Computed properties of Hf3NbGa2N2 (P3m1)

Hf3NbGa2N2 was derived from Ti3TaGa2N2 (P3m1; itself a constructed crystal) by replacing Ta by Nb, then replacing Ti by Hf.

Method
r2SCAN: meta-GGA DFT (our DFT code), gave the structure
HSE06: hybrid DFT (our DFT code), relaxed for itself
PBEsol: plane-wave DFT (our DFT code), relaxed for itself

Computing times, on virtual CPUs of a shared Intel Xeon server
Method | k-points | One run
r2SCAN (our DFT code) | 15×15×3 | 3.9 min on 1 CPU
PBEsol (our DFT code) | 15×15×3 | 85 s on 1 CPU
r2SCAN+SOC (our DFT code) | 15×15×3 | 3.6 min on 2 CPUs
HISS (our DFT code) | 12×12×3 | 79 s on 8 CPUs
HSE06 (our DFT code) | 12×12×3 | 87 s on 8 CPUs
RPA@r2SCAN (VASP) | n/a | not given
PBEsol+DMFT (w2dynamics) | 14×14×4 | not given
One run is the wall time to compute the 8-atom cell from scratch, at fixed geometry with those k-points, plus any analysis of its bands, orbitals and charges, which differs between methods. The RPA's time for a cell covers about twenty starts of its program, on the primitive cell and several k-meshes, which count as one run. DMFT's k-points and times are for primitive cells, which can have fewer atoms, and one run covers its bands and all the iterations of its loop.

HSE06 tends to make a metal's bands too wide and its moments too large, so a GGA is often nearer to measurement. The density of states is a broadened average over interpolated bands, and can be 20% or more from the value at the Fermi level itself.

Structure
The crystal is trigonal, P3m1 (No. 156), with a = 3.180 Å, c = 13.756 Å. Its sites are N 1c (2/3, 1/3, 0.4115), 1c (2/3, 1/3, 0.9103); Hf 1a (0, 0, 0.9980), 1a (0, 0, 0.3189), 1b (1/3, 2/3, 0.5044); Ga 1a (0, 0, 0.6652), 1b (1/3, 2/3, 0.1588); Nb 1b (1/3, 2/3, 0.8202).

Stability
At 0 K, r2SCAN finds no imaginary vibration at the zone centre. The RPA's numerical error is about 5 meV per atom in a crystal with a clear gap and 15 in one without, or at times three times that, so it doesn't resolve smaller differences. In RPA@r2SCAN (VASP), at the r2SCAN geometry, this crystal's formation energy from the elements is −1.031 eV/atom.

Properties
Property | Method and value
Formation energy (eV/atom) | r2SCAN gives −1.098, HSE06 gives −1.066, PBEsol gives −1.117
Volume per atom (Å³) | r2SCAN gives 15.06, HSE06 gives 15.05, PBEsol gives 14.81
Bulk modulus (GPa) | PBEsol gives 175
Density of states at E_F (states/eV per atom) | r2SCAN gives 0.42, HSE06 gives 0.35, PBEsol gives 0.43
Shear modulus (GPa) | PBEsol gives 102
Debye temperature from elasticity (K) | PBEsol gives 406

It has no band gap in r2SCAN, and the states at the Fermi level are mainly Hf d and Nb d. It has none in HISS or HSE06 either. The machine-learned potential SevenNet-0 disagrees on the shear modulus, giving 48 GPa. Dynamical mean-field theory (PBEsol+DMFT in w2dynamics; U = 3.1 eV and J = 0.48 eV on Nb d; a static U of 6 eV on N p) describes the paramagnet at 600 K. Such results depend on U and J, and some true Mott insulators stay metals. The paramagnet is a Fermi liquid. It has a mass enhancement of 1.0 and no large unscreened d moment.